Relaxed point defects in OBiCl (P4/nmm)

Each is one defect in a periodic cell, named by the atoms that it adds and removes. Nearby atoms may have rearranged, and its site needn't be the most stable one. Unless it was free, the lattice is the bulk crystal's, which may come from another functional.

One Cl vacancy (Bi16Cl15O16, charge -1), loosely relaxed in r2SCAN+rVV10:
47
Lattice="0 7.7735 -7.3765 7.7735 0 -7.3765 -7.7735 0 -7.3765" pbc="T T T"
Cl -0.937 6.858 -19.505
Cl 0.988 4.864 -17.339
Bi -1.032 2.939 -16.008
Bi -4.834 6.749 -16
Bi -0.944 6.82 -16.033
Bi 2.924 6.765 -15.979
O 0.961 2.921 -14.754
O -0.947 4.9 -14.784
O -2.87 6.832 -14.785
O 4.864 6.791 -14.753
O -2.78 2.929 -14.67
O 2.918 4.848 -14.727
O -4.851 5.005 -14.662
O 0.98 6.81 -14.738
Bi -2.947 4.829 -13.554
Bi 0.953 0.959 -13.534
Bi 0.948 4.859 -13.501
Bi 4.896 4.857 -13.496
Cl -4.847 2.92 -12.166
Cl -0.934 6.832 -12.153
Cl 2.904 6.795 -12.156
Cl -0.878 2.873 -12.084
Cl 2.91 2.914 -12.15
Cl -4.915 6.915 -12.076
Cl -2.9 1.003 -9.957
Cl 4.84 0.96 -9.952
Cl -2.937 4.852 -9.992
Cl 0.965 4.852 -9.953
Cl 4.939 4.94 -9.9
Bi 2.414 2.457 -9.088
Bi -4.862 2.895 -8.622
Bi -0.919 2.868 -8.631
Bi -0.972 6.792 -8.636
O 2.918 0.933 -7.378
O 6.796 0.946 -7.402
O -4.85 0.961 -7.374
O -0.951 0.976 -7.355
O -0.97 4.878 -7.366
O 0.948 6.809 -7.399
O -2.928 2.909 -7.345
O 0.947 2.94 -7.343
Bi 4.858 1.042 -6.153
Bi -2.908 0.956 -6.12
Bi 0.995 0.966 -6.094
Bi 1.032 4.872 -6.139
Cl -0.991 2.907 -4.772
Cl 0.984 0.988 -2.586

One Cl vacancy (Bi16Cl15O16, charge +2, atomic moments summing to 0.8 μB), loosely relaxed in r2SCAN+rVV10:
47
Lattice="0 7.7735 -7.3765 7.7735 0 -7.3765 -7.7735 0 -7.3765" pbc="T T T"
Cl -0.945 6.828 -19.52
Cl 0.989 4.847 -17.34
Bi -0.953 2.894 -16.022
Bi -1.028 6.744 -16.014
Bi -4.88 6.819 -16.02
Bi 2.986 6.729 -15.944
O 0.971 2.915 -14.758
O -0.979 4.86 -14.766
O -2.913 6.793 -14.766
O 0.989 6.82 -14.8
O 2.931 4.857 -14.732
O 4.857 6.784 -14.732
Bi 0.971 0.97 -13.51
Bi 0.962 4.845 -13.481
Bi -2.916 4.856 -13.487
Bi 4.858 4.857 -13.421
Cl -4.873 2.899 -12.196
Cl -0.96 6.812 -12.196
Cl 2.888 6.824 -12.179
Cl -0.954 2.893 -12.144
Cl 2.886 2.885 -12.143
Cl -4.879 6.82 -12.144
Cl -2.931 0.983 -9.963
Cl 4.873 0.956 -9.963
Cl -2.915 4.854 -9.969
Cl 0.952 4.865 -9.963
Cl 4.857 4.856 -9.975
Bi -4.882 2.891 -8.643
Bi -1.044 2.983 -8.568
Bi 2.969 2.967 -8.637
Bi -0.952 6.821 -8.643
O -4.856 0.97 -7.381
O -0.954 0.987 -7.424
O 2.896 0.952 -7.423
O 6.798 0.969 -7.382
O -2.915 2.928 -7.356
O 0.952 2.89 -7.424
O 4.854 2.92 -7.39
O -0.989 4.855 -7.356
O 2.92 4.852 -7.389
O 0.97 6.798 -7.381
Bi 0.971 0.969 -6.171
Bi -2.924 0.962 -6.106
Bi 4.867 0.977 -6.106
Bi 0.98 4.867 -6.104
Cl -0.947 2.89 -4.804
Cl 0.971 0.968 -2.575

One Cl vacancy (Bi16Cl15O16, charge -2, atomic moments summing to 0.8 μB), loosely relaxed in r2SCAN+rVV10:
47
Lattice="0 7.7735 -7.3765 7.7735 0 -7.3765 -7.7735 0 -7.3765" pbc="T T T"
Cl -0.911 6.871 -19.48
Cl 1.006 4.882 -17.332
Bi 2.866 6.9 -16.061
Bi -1.035 2.927 -16
Bi -4.843 6.739 -15.999
Bi -0.952 6.819 -16.03
O 0.956 2.921 -14.752
O -0.945 4.902 -14.783
O -2.869 6.828 -14.784
O -2.774 2.92 -14.665
O 2.911 4.831 -14.708
O -4.854 5.002 -14.663
O 0.973 6.819 -14.738
O 4.878 6.816 -14.744
Bi -2.958 4.817 -13.562
Bi 0.96 0.959 -13.532
Bi 0.975 4.87 -13.511
Bi 4.89 4.876 -13.534
Cl -0.949 6.822 -12.178
Cl -4.841 2.93 -12.134
Cl -0.875 2.885 -12.081
Cl 2.875 2.878 -12.107
Cl 2.919 6.776 -12.128
Cl -4.889 6.903 -12.08
Cl 4.969 0.913 -9.982
Cl -2.889 1.008 -9.954
Cl -2.931 4.852 -9.987
Cl 0.914 4.965 -9.981
Cl 4.931 4.927 -9.898
Bi 2.27 2.269 -9.2
Bi -0.84 2.842 -8.708
Bi -4.839 2.928 -8.593
Bi -0.985 6.785 -8.64
O -4.852 0.952 -7.376
O -0.951 0.973 -7.362
O 6.814 0.961 -7.391
O -0.954 4.886 -7.362
O 0.963 6.815 -7.392
O 2.909 0.938 -7.298
O -2.955 2.912 -7.324
O 0.944 2.912 -7.293
Bi -2.902 0.978 -6.137
Bi 0.988 0.984 -6.066
Bi 4.855 1.024 -6.149
Bi 1.021 4.856 -6.147
Cl -1.002 2.922 -4.75
Cl 0.986 0.986 -2.59

One Bi vacancy (Bi15Cl16O16, charge -3), loosely relaxed in r2SCAN+rVV10:
47
Lattice="0 7.7735 -7.3765 7.7735 0 -7.3765 -7.7735 0 -7.3765" pbc="T T T"
Cl -0.981 6.794 -19.604
Cl 0.963 4.949 -17.391
Bi -0.933 2.871 -15.963
Bi -4.902 6.845 -15.963
Bi -0.981 6.797 -15.975
Bi 2.922 6.795 -15.977
O 0.965 3.043 -14.861
O -2.923 2.936 -14.735
O -4.841 4.853 -14.737
O -0.994 4.864 -14.736
O 2.932 4.862 -14.732
O -2.912 6.78 -14.737
O 0.969 6.788 -14.741
O 4.851 6.783 -14.731
Bi 0.969 4.742 -13.499
Bi -2.918 4.859 -13.462
Bi 4.857 4.859 -13.457
Cl -4.867 2.908 -12.15
Cl -1.008 2.948 -12.174
Cl 2.92 2.922 -12.23
Cl -4.827 6.767 -12.174
Cl -0.967 6.807 -12.15
Cl 2.905 6.81 -12.157
Cl -2.823 0.964 -10.015
Cl 4.763 0.979 -10.015
Cl 0.976 4.767 -10.015
Cl 4.856 4.858 -9.969
Cl 0.969 0.971 -9.943
Cl -2.917 4.858 -9.946
Bi -4.904 2.867 -8.576
Bi -0.982 2.922 -8.599
Bi 2.92 2.92 -8.599
Bi -0.93 6.85 -8.576
O -4.738 0.967 -7.48
O 6.679 0.977 -7.479
O 0.974 6.677 -7.482
O -0.986 0.971 -7.363
O 2.925 0.972 -7.363
O -2.911 2.933 -7.354
O 0.97 2.927 -7.364
O -0.991 4.854 -7.355
Bi -3.037 0.97 -6.124
Bi 0.969 0.97 -6.14
Bi 4.976 0.971 -6.125
Bi 0.971 4.975 -6.123
Cl -0.966 2.907 -4.78
Cl 0.969 0.971 -2.617

One Bi vacancy (Bi15Cl16O16, charge -2, atomic moments summing to 0.8 μB), loosely relaxed in r2SCAN+rVV10:
47
Lattice="0 7.7735 -7.3765 7.7735 0 -7.3765 -7.7735 0 -7.3765" pbc="T T T"
Cl -0.991 6.785 -19.616
Cl 0.966 4.934 -17.388
Bi -0.949 2.887 -15.968
Bi -4.886 6.829 -15.972
Bi -0.979 6.797 -15.986
Bi 2.904 6.81 -15.987
O 0.965 3.035 -14.865
O -2.925 2.934 -14.736
O -4.841 4.852 -14.736
O -0.995 4.865 -14.737
O 2.929 4.866 -14.736
O -2.911 6.783 -14.737
O 0.966 6.79 -14.73
O 4.851 6.785 -14.737
Bi 0.964 4.748 -13.509
Bi -2.917 4.859 -13.459
Bi 4.858 4.857 -13.457
Cl -1.012 2.946 -12.175
Cl 2.927 2.934 -12.243
Cl -4.822 6.767 -12.175
Cl 2.908 6.803 -12.163
Cl -4.861 2.909 -12.145
Cl -0.972 6.806 -12.145
Cl -2.84 0.964 -10.012
Cl 4.779 0.977 -10.012
Cl 0.975 4.781 -10.011
Cl 4.855 4.857 -9.966
Cl 0.97 0.971 -9.936
Cl -2.915 4.859 -9.935
Bi -4.901 2.876 -8.555
Bi -0.965 2.907 -8.609
Bi 2.918 2.92 -8.609
Bi -0.933 6.844 -8.551
O -4.742 0.969 -7.487
O 6.68 0.976 -7.483
O 0.974 6.685 -7.485
O -0.987 0.969 -7.353
O 2.927 0.973 -7.353
O -2.911 2.931 -7.36
O 0.974 2.926 -7.354
O -0.988 4.852 -7.36
Bi -3.029 0.967 -6.129
Bi 0.969 0.972 -6.116
Bi 4.967 0.975 -6.13
Bi 0.975 4.967 -6.13
Cl -0.97 2.913 -4.786
Cl 0.969 0.972 -2.615

One interstitial O atom (Bi16Cl16O17, charge -2), loosely relaxed in r2SCAN+rVV10:
49
Lattice="0 7.7735 -7.3765 7.7735 0 -7.3765 -7.7735 0 -7.3765" pbc="T T T"
Cl -0.961 6.806 -19.614
Cl 0.966 4.911 -17.393
Bi -1.078 2.899 -16.124
Bi -4.869 6.681 -16.133
Bi -0.966 6.806 -15.994
Bi 2.905 6.822 -16.02
O 0.754 2.919 -14.976
O -2.895 2.92 -14.759
O -4.85 4.873 -14.76
O -0.97 4.858 -14.771
O 2.924 4.945 -14.836
O -2.912 6.792 -14.78
O 0.99 6.781 -14.722
O 4.849 6.778 -14.735
O 2.746 2.704 -13.693
Bi 1.114 1.103 -13.618
Bi 1.049 4.72 -13.574
Bi 4.822 4.819 -13.514
Bi -2.87 4.902 -13.532
Cl -4.858 2.909 -12.196
Cl -0.917 2.894 -12.195
Cl -0.987 6.779 -12.204
Cl 2.918 6.764 -12.156
Cl -4.873 6.852 -12.197
Cl 3.191 3.23 -11.286
Cl 4.857 0.848 -9.953
Cl -2.853 0.956 -10.018
Cl 0.997 0.986 -9.975
Cl -2.914 4.86 -9.998
Cl 0.831 4.867 -9.951
Cl 5.109 5.092 -9.93
Bi -0.943 2.899 -8.65
Bi 2.885 2.878 -8.574
Bi -0.981 6.79 -8.641
Bi -4.871 2.898 -8.511
O -4.853 0.736 -7.616
O -2.816 2.922 -7.468
O 0.966 6.75 -7.451
O -0.985 0.986 -7.351
O 6.758 0.965 -7.447
O -0.991 4.847 -7.359
O 2.913 0.917 -7.327
O 0.922 2.909 -7.329
Bi -3.073 1.058 -6.203
Bi 0.926 0.926 -6.096
Bi 4.902 0.947 -6.137
Bi 0.95 4.898 -6.14
Cl -1.013 2.911 -4.782
Cl 0.908 0.909 -2.663

One interstitial O atom (Bi16Cl16O17, charge -1, atomic moments summing to 0.9 μB), loosely relaxed in r2SCAN+rVV10:
49
Lattice="0 7.7735 -7.3765 7.7735 0 -7.3765 -7.7735 0 -7.3765" pbc="T T T"
Cl -0.986 6.787 -19.596
Cl 0.999 4.854 -17.37
Bi -0.969 2.886 -16.051
Bi -4.862 6.723 -16.118
Bi -0.973 6.808 -16.023
Bi 2.912 6.789 -16.016
O 0.938 2.892 -14.826
O -0.939 4.848 -14.769
O 2.917 4.834 -14.77
O -2.918 6.758 -14.826
O 4.828 6.795 -14.763
O 1.001 6.786 -14.747
Bi -2.904 4.872 -13.553
Bi 1.066 0.995 -13.519
Bi 0.977 4.84 -13.526
Bi 4.855 4.853 -13.509
O 2.887 2.233 -13.141
Cl -4.857 2.918 -12.203
Cl -0.929 2.896 -12.202
Cl -4.862 6.771 -12.215
Cl -0.959 6.771 -12.202
Cl 2.922 6.878 -12.191
Cl 2.982 3.654 -11.534
Cl -2.869 0.96 -10.025
Cl 1.042 1.004 -10.046
Cl 4.778 0.988 -10.043
Cl -2.944 4.845 -9.994
Cl 0.768 4.922 -9.927
Cl 5.084 4.97 -9.909
Bi -0.981 2.89 -8.656
Bi -0.97 6.803 -8.658
Bi -4.863 2.892 -8.631
Bi 2.904 2.884 -8.621
O -4.855 0.825 -7.587
O 0.966 6.752 -7.457
O -0.932 0.974 -7.424
O 2.907 0.97 -7.398
O 6.751 0.972 -7.441
O -2.898 2.897 -7.425
O 0.956 2.92 -7.395
O 4.867 2.925 -7.41
O -1.001 4.853 -7.396
O 2.913 4.856 -7.405
Bi 4.878 0.971 -6.152
Bi 0.957 4.874 -6.177
Bi -3.038 1.001 -6.142
Bi 0.938 0.968 -6.139
Cl -1.017 2.91 -4.814
Cl 0.93 0.955 -2.651

One interstitial Cl atom (Bi16Cl17O16, charge -1), loosely relaxed in r2SCAN+rVV10:
49
Lattice="0 7.7735 -7.3765 7.7735 0 -7.3765 -7.7735 0 -7.3765" pbc="T T T"
Cl -0.96 6.769 -19.596
Cl 0.947 4.867 -17.36
Bi 2.904 6.812 -16.136
Bi -0.888 2.907 -16.016
Bi -4.849 6.796 -15.971
Bi -1.056 6.803 -16.014
O 0.951 6.858 -14.861
O 4.872 6.864 -14.886
O -0.971 4.856 -14.773
O 2.907 4.948 -14.845
O -0.867 0.963 -14.718
O 1.037 2.923 -14.691
O -6.745 6.783 -14.713
O -2.973 6.786 -14.691
Bi 4.854 4.937 -13.558
Bi -2.917 4.775 -13.543
Bi 0.971 4.935 -13.54
Bi 0.988 0.957 -13.439
Cl 2.928 3.477 -12.29
Cl -4.871 6.241 -12.304
Cl -4.866 2.82 -12.244
Cl -0.962 2.924 -12.205
Cl -0.978 6.78 -12.207
Cl 2.921 6.893 -12.243
Cl 2.917 0.969 -11.05
Cl -3.013 0.964 -9.959
Cl 0.96 4.847 -10
Cl -2.906 4.866 -9.999
Cl 4.891 4.851 -9.982
Cl 0.374 0.959 -9.915
Cl 5.484 0.982 -9.933
Bi 2.921 2.901 -8.762
Bi -1.058 2.91 -8.654
Bi -0.89 6.805 -8.655
Bi -4.862 2.92 -8.597
O 2.912 0.971 -7.5
O 0.955 2.852 -7.508
O 4.88 2.853 -7.493
O 2.922 4.761 -7.471
O -0.972 4.857 -7.425
O -4.852 0.968 -7.32
O -1.069 0.978 -7.345
O -2.972 2.931 -7.332
Bi 0.964 0.978 -6.225
Bi 4.866 0.965 -6.235
Bi 0.975 4.775 -6.181
Bi -2.93 0.977 -6.058
Cl -0.977 2.952 -4.846
Cl 1.084 0.973 -2.582

One interstitial Bi atom (Bi17Cl16O16, charge +5), loosely relaxed in r2SCAN+rVV10:
49
Lattice="0 7.7735 -7.3765 7.7735 0 -7.3765 -7.7735 0 -7.3765" pbc="T T T"
Cl -0.968 6.796 -19.402
Cl 1.034 4.791 -17.404
Bi -1.042 2.915 -15.992
Bi -4.854 6.726 -15.995
Bi -0.972 6.798 -16.015
Bi 2.911 6.861 -15.991
O -0.969 4.888 -14.737
O -2.884 6.8 -14.739
O 0.937 6.794 -14.737
O 4.887 6.786 -14.749
O 0.85 2.927 -14.508
Bi 2.914 2.915 -14.524
O 2.899 4.979 -14.503
Bi -2.896 4.873 -13.548
Bi 0.765 0.759 -13.28
Bi 0.765 5.057 -13.277
Bi 5.067 5.058 -13.278
Cl -4.858 2.91 -12.509
Cl -1.022 2.904 -12.13
Cl -4.87 6.749 -12.132
Cl 2.922 6.85 -12.13
Cl 2.914 2.91 -12.039
Cl -0.975 6.798 -12.025
Bi -4.856 2.904 -10.084
Cl -2.991 4.782 -10.067
Cl -2.972 1.023 -10.031
Cl 0.967 0.964 -9.953
Cl 4.859 4.855 -9.955
Cl 4.865 0.962 -9.947
Cl 0.966 4.859 -9.949
Bi 2.913 2.907 -8.69
Bi -0.907 2.907 -8.618
Bi -0.974 6.798 -8.625
O -0.978 0.934 -7.362
O 6.814 0.938 -7.373
O 2.914 0.975 -7.397
O 0.978 2.909 -7.4
O 4.848 2.911 -7.399
O 2.916 4.844 -7.4
O -0.982 4.884 -7.373
O 0.943 6.809 -7.375
O -4.843 0.849 -7.137
O -2.795 2.898 -7.132
Bi 0.95 0.947 -6.173
Bi 4.88 0.946 -6.182
Bi 0.952 4.875 -6.183
Bi -2.717 0.763 -5.907
Cl -0.922 2.924 -4.755
Cl 1.038 1.037 -2.697

One interstitial Bi atom (Bi17Cl16O16, charge +3), relaxed in r2SCAN+rVV10:
49
Lattice="0 7.7735 -7.3765 7.7735 0 -7.3765 -7.7735 0 -7.3765" pbc="T T T"
Cl -0.971 6.793 -19.556
Cl 0.966 4.861 -17.329
Bi -0.904 2.98 -16.057
Bi -1.037 6.739 -16.055
Bi -4.859 6.823 -16.038
Bi 2.926 6.674 -15.839
O 0.977 2.926 -14.762
O -0.972 4.859 -14.779
O -2.92 6.79 -14.762
O 0.963 6.813 -14.767
O -4.857 4.864 -14.708
O 2.917 4.853 -14.704
O -6.789 6.791 -14.74
O 4.872 6.805 -14.746
Bi 0.849 0.982 -13.667
Bi -2.837 4.784 -13.481
Bi 0.893 4.932 -13.481
Bi 4.923 4.924 -13.448
Cl -4.855 2.894 -12.177
Cl -0.974 2.932 -12.191
Cl -0.971 6.786 -12.189
Cl 2.913 6.822 -12.177
Cl 2.888 3.279 -12.128
Cl -4.827 6.431 -12.122
Bi 2.914 0.969 -11.059
Cl 5.234 0.944 -10.006
Cl -2.935 0.973 -9.954
Cl 0.592 1.001 -10.015
Cl 4.863 4.854 -9.953
Cl -2.898 4.858 -9.941
Cl 0.958 4.856 -9.943
Bi -4.857 2.893 -8.66
Bi -1.045 2.992 -8.648
Bi -0.895 6.723 -8.65
Bi 2.906 3.042 -8.463
O -4.858 0.972 -7.382
O -0.964 0.971 -7.424
O 2.916 0.971 -7.374
O 6.798 0.972 -7.427
O -2.926 2.923 -7.363
O 0.962 2.911 -7.37
O 4.868 2.904 -7.392
O -0.971 4.858 -7.349
Bi -2.789 0.961 -6.291
Bi 0.997 0.971 -6.095
Bi 4.837 0.972 -6.096
Bi 0.911 4.792 -6.074
Cl -0.973 2.921 -4.801
Cl 0.992 0.97 -2.578

One interstitial Bi atom (Bi17Cl16O16, charge +4, atomic moments summing to 0.9 μB), loosely relaxed in r2SCAN+rVV10:
49
Lattice="0 7.7735 -7.3765 7.7735 0 -7.3765 -7.7735 0 -7.3765" pbc="T T T"
Cl -0.97 6.795 -19.414
Cl 1.037 4.789 -17.36
Bi -1.005 2.91 -15.951
Bi -4.86 6.764 -15.952
Bi -0.972 6.797 -15.999
Bi 2.915 6.83 -15.948
O -0.947 0.932 -14.735
O -0.955 4.891 -14.731
O -6.837 6.821 -14.736
O -2.881 6.814 -14.732
O 0.934 6.78 -14.73
O 4.894 6.773 -14.735
O 0.826 2.923 -14.438
O 2.903 5.002 -14.435
Bi -2.875 4.894 -13.562
Bi 0.817 0.81 -13.253
Bi 0.811 5.011 -13.251
Bi 5.018 5.01 -13.25
Cl -4.858 2.91 -12.736
Cl 2.915 2.91 -12.159
Cl -1.068 2.904 -12.102
Cl -4.869 6.705 -12.103
Cl 2.922 6.893 -12.103
Cl -0.976 6.797 -12.04
Bi -4.862 2.9 -10.285
Cl -2.974 1.025 -9.986
Cl 0.969 0.966 -9.956
Cl -2.999 4.774 -10.007
Cl 4.858 4.854 -9.956
Cl 4.86 0.965 -9.942
Cl 0.97 4.856 -9.944
Bi 2.914 2.909 -8.717
Bi -0.938 2.911 -8.575
Bi -0.972 6.798 -8.615
O -0.99 0.931 -7.356
O 2.912 0.959 -7.414
Bi -4.859 2.915 -7.424
O 0.962 2.908 -7.415
O 4.867 2.913 -7.415
O -0.996 4.89 -7.36
O 2.917 4.863 -7.415
O -4.847 0.825 -7.065
O -2.77 2.9 -7.063
Bi 0.929 0.927 -6.185
Bi 4.893 0.933 -6.194
Bi 0.937 4.887 -6.195
Bi -2.762 0.809 -5.881
Cl -0.879 2.922 -4.726
Cl 1.043 1.041 -2.635

One interstitial Bi atom (Bi17Cl16O16, charge +2, atomic moments summing to 0.8 μB), relaxed in r2SCAN+rVV10:
49
Lattice="0 7.7735 -7.3765 7.7735 0 -7.3765 -7.7735 0 -7.3765" pbc="T T T"
Cl -0.98 6.768 -19.575
Cl 0.939 4.847 -17.309
Bi -0.922 2.961 -16.051
Bi -4.858 6.81 -16.029
Bi -1.021 6.757 -16.049
Bi 2.927 6.716 -15.857
O 0.986 2.929 -14.759
O -0.972 4.858 -14.781
O -2.929 6.788 -14.759
O 0.959 6.819 -14.772
O -4.859 4.864 -14.717
O 2.917 4.852 -14.715
O -6.782 6.787 -14.736
O 4.873 6.814 -14.749
Bi 0.885 0.982 -13.653
Bi -2.853 4.799 -13.494
Bi 0.911 4.916 -13.494
Bi 4.906 4.908 -13.457
Cl -4.855 2.879 -12.179
Cl -0.987 2.957 -12.207
Cl -0.958 6.76 -12.207
Cl 2.915 6.836 -12.179
Cl 2.895 3.393 -12.028
Cl -4.837 6.318 -12.023
Bi 2.913 0.969 -11.065
Cl 0.492 0.992 -10.103
Cl 5.335 0.951 -10.1
Cl -2.948 0.973 -9.952
Cl -2.871 4.84 -9.923
Cl 0.93 4.873 -9.925
Cl 4.893 4.871 -9.933
Bi -4.857 2.906 -8.651
Bi -1.028 2.975 -8.636
Bi -0.912 6.741 -8.638
Bi 2.905 3.001 -8.483
O -4.858 0.972 -7.389
O -0.963 0.97 -7.415
O 2.916 0.971 -7.364
O 6.796 0.972 -7.418
O -2.932 2.928 -7.359
O 0.961 2.901 -7.372
O 4.871 2.897 -7.397
O -0.97 4.858 -7.35
Bi -2.826 0.961 -6.276
Bi 0.982 0.971 -6.102
Bi 4.852 0.972 -6.104
Bi 0.928 4.808 -6.081
Cl -0.961 2.946 -4.821
Cl 1.007 0.97 -2.576

O in place of one Cl atom (Bi16Cl15O17, charge -1), loosely relaxed in r2SCAN+rVV10:
48
Lattice="0 7.7735 -7.3765 7.7735 0 -7.3765 -7.7735 0 -7.3765" pbc="T T T"
Cl -0.892 6.844 -19.513
Cl 0.984 4.893 -17.353
Bi 2.685 7.045 -16.188
Bi -1.019 2.926 -16.018
Bi -4.87 6.759 -16.022
Bi -0.998 6.813 -16.021
O 0.949 2.918 -14.777
O -0.968 4.886 -14.789
O -2.903 6.809 -14.78
O -2.859 2.896 -14.744
O 2.903 4.802 -14.736
O -4.87 4.92 -14.732
O 0.955 6.805 -14.749
O 4.908 6.817 -14.746
Bi -2.962 4.794 -13.566
Bi 4.817 4.912 -13.555
Bi 0.96 0.966 -13.529
Bi 0.99 4.854 -13.524
Cl -4.864 2.938 -12.163
Cl -0.971 6.825 -12.174
Cl 2.907 6.779 -12.163
Cl -0.887 2.866 -12.131
Cl 2.893 2.868 -12.137
Cl -4.878 6.843 -12.125
Cl -2.907 0.971 -9.98
Cl 4.865 0.962 -9.983
Cl -2.874 4.807 -9.976
Cl 0.971 4.825 -9.979
Cl 4.901 4.908 -9.97
O 1.425 0.951 -9.462
Bi 2.656 2.636 -8.846
Bi -4.87 2.947 -8.643
Bi -0.995 2.899 -8.643
Bi -1.013 6.788 -8.641
O -4.859 0.968 -7.393
O -0.977 0.97 -7.367
O 6.812 0.97 -7.411
O -2.904 2.908 -7.4
O 0.953 2.907 -7.373
O -0.972 4.831 -7.41
O 0.95 6.798 -7.399
O 2.956 0.969 -7.314
Bi 0.998 4.86 -6.155
Bi -2.927 0.969 -6.136
Bi 0.948 0.969 -6.1
Bi 4.882 0.977 -6.138
Cl -0.971 2.892 -4.796
Cl 0.976 0.974 -2.605

O in place of one Bi atom (Bi15Cl16O17, charge +1, atomic moments summing to 1.7 μB), loosely relaxed in r2SCAN+rVV10:
48
Lattice="0 7.7735 -7.3765 7.7735 0 -7.3765 -7.7735 0 -7.3765" pbc="T T T"
Cl -1.108 6.686 -19.57
Cl 0.916 4.898 -17.406
Bi -0.891 3.095 -16.054
Bi 2.843 6.833 -15.97
Bi -4.699 6.903 -16.049
Bi -0.943 6.85 -15.986
O 0.966 3.081 -14.854
O -0.758 0.826 -14.755
O -0.997 4.898 -14.757
O -2.894 6.794 -14.755
O 4.863 6.845 -14.806
O -6.966 7.031 -14.756
O 2.948 4.902 -14.722
O 0.956 6.794 -14.708
O 0.445 0.464 -14.231
Bi -2.926 4.862 -13.493
Bi 4.874 4.891 -13.517
Bi 0.971 4.733 -13.444
Cl -4.864 2.925 -12.161
Cl -1.034 2.988 -12.176
Cl 2.973 2.99 -12.211
Cl -4.794 6.756 -12.175
Cl -1.002 6.789 -12.138
Cl 2.979 6.845 -12.142
Cl -2.892 0.934 -10.027
Cl -2.916 4.872 -9.997
Cl 0.97 0.984 -9.94
Cl 4.879 0.97 -9.918
Cl 0.953 4.895 -9.916
Cl 4.842 4.859 -9.916
Bi -1.179 6.61 -8.926
Bi -4.909 2.88 -8.558
Bi -0.957 2.859 -8.594
Bi 2.911 2.929 -8.582
O -4.717 0.984 -7.473
O 4.883 2.876 -7.367
O -0.945 4.88 -7.428
O 2.861 4.9 -7.365
O -0.993 0.973 -7.331
O 2.883 0.97 -7.311
O 0.953 2.901 -7.31
O -2.888 2.964 -7.346
Bi 0.91 0.927 -6.067
Bi -3.06 0.986 -6.068
Bi 4.758 0.973 -6.034
Bi 0.958 4.777 -6.033
Cl -0.945 2.994 -4.765
Cl 0.998 1.016 -2.589

O in place of one Bi atom (Bi15Cl16O17, charge +3, atomic moments summing to 1.7 μB), loosely relaxed in r2SCAN+rVV10:
48
Lattice="0 7.7735 -7.3765 7.7735 0 -7.3765 -7.7735 0 -7.3765" pbc="T T T"
Cl -1.079 6.693 -19.542
Cl 0.982 4.822 -17.267
Bi -1.128 2.754 -16.1
Bi -5.017 6.642 -16.1
Bi -0.94 6.831 -16.045
Bi 2.909 6.827 -15.964
O -0.972 4.843 -14.771
O 2.878 4.842 -14.759
O -2.928 6.799 -14.771
O 1.101 2.678 -14.708
O 4.815 6.74 -14.663
O 0.981 6.82 -14.707
O 1.47 1.477 -14.187
Bi -2.889 4.879 -13.742
Bi 4.82 4.812 -13.488
Bi 1.015 5.005 -13.395
Cl -4.861 2.907 -12.16
Cl 3.068 3.065 -12.158
Cl -1.424 3.361 -12.158
Cl -4.407 6.347 -12.161
Cl -0.99 6.78 -12.212
Cl 2.849 6.733 -12.128
Cl 0.976 0.975 -10.014
Cl 4.834 1.001 -10.021
Cl 1.007 4.831 -10.022
Cl -2.951 0.977 -9.89
Cl 4.853 4.852 -9.903
Cl -2.914 4.855 -9.84
Bi -4.681 3.09 -8.883
Bi 2.85 2.844 -8.661
Bi -0.944 2.905 -8.584
Bi -0.933 6.837 -8.481
O 6.606 0.976 -7.427
O -2.93 2.873 -7.386
O 4.822 2.953 -7.384
O 2.956 4.817 -7.383
O 0.979 6.601 -7.425
O -0.948 0.977 -7.331
O 2.94 0.972 -7.337
O -5.103 1.106 -7.331
O 0.978 2.937 -7.339
O -1.028 4.812 -7.287
Bi 1.028 1.028 -6.072
Bi 4.917 0.924 -6.042
Bi -2.76 1.016 -6.019
Bi 0.928 4.91 -6.04
Cl -1.037 2.844 -4.75
Cl 0.908 0.904 -2.556

O in place of one Bi atom (Bi15Cl16O17, charge -1), loosely relaxed in r2SCAN+rVV10:
48
Lattice="0 7.7735 -7.3765 7.7735 0 -7.3765 -7.7735 0 -7.3765" pbc="T T T"
Cl -1.021 6.754 -19.561
Cl 0.976 4.837 -17.299
Bi -1.059 2.817 -16.007
Bi -4.956 6.708 -16.009
Bi 2.899 6.84 -15.95
Bi -0.979 6.789 -15.921
O 1.103 2.77 -14.818
O 2.89 4.836 -14.786
O -0.919 4.797 -14.728
O 0.971 6.794 -14.675
O 4.828 6.773 -14.719
O -2.975 6.852 -14.732
O 1.438 1.442 -14.28
Bi -2.92 4.85 -13.459
Bi 4.86 4.857 -13.457
Bi 1.013 4.805 -13.425
Cl -1.004 2.943 -12.168
Cl 2.965 2.957 -12.18
Cl -4.824 6.773 -12.17
Cl -0.995 6.777 -12.162
Cl -4.835 2.933 -12.127
Cl 2.881 6.739 -12.145
Cl 4.796 0.989 -10.017
Cl 1 4.793 -10.019
Cl -2.912 4.858 -9.973
Cl 0.943 0.937 -9.925
Cl -2.933 0.974 -9.923
Cl 4.85 4.852 -9.916
Bi -4.706 3.064 -8.84
Bi -0.928 2.895 -8.575
Bi 2.896 2.889 -8.587
Bi -0.925 6.843 -8.556
O 6.65 0.967 -7.461
O 0.972 6.644 -7.46
O -5.007 1.114 -7.439
O -2.933 2.885 -7.411
O 4.831 2.914 -7.363
O 2.918 4.828 -7.365
O -0.974 0.968 -7.301
O 2.916 0.967 -7.324
O 0.971 2.913 -7.324
O -0.996 4.822 -7.34
Bi 0.981 0.978 -6.07
Bi 4.972 0.955 -6.089
Bi 0.959 4.966 -6.089
Bi -2.968 1.006 -6.049
Cl -1.037 2.874 -4.769
Cl 0.937 0.936 -2.63
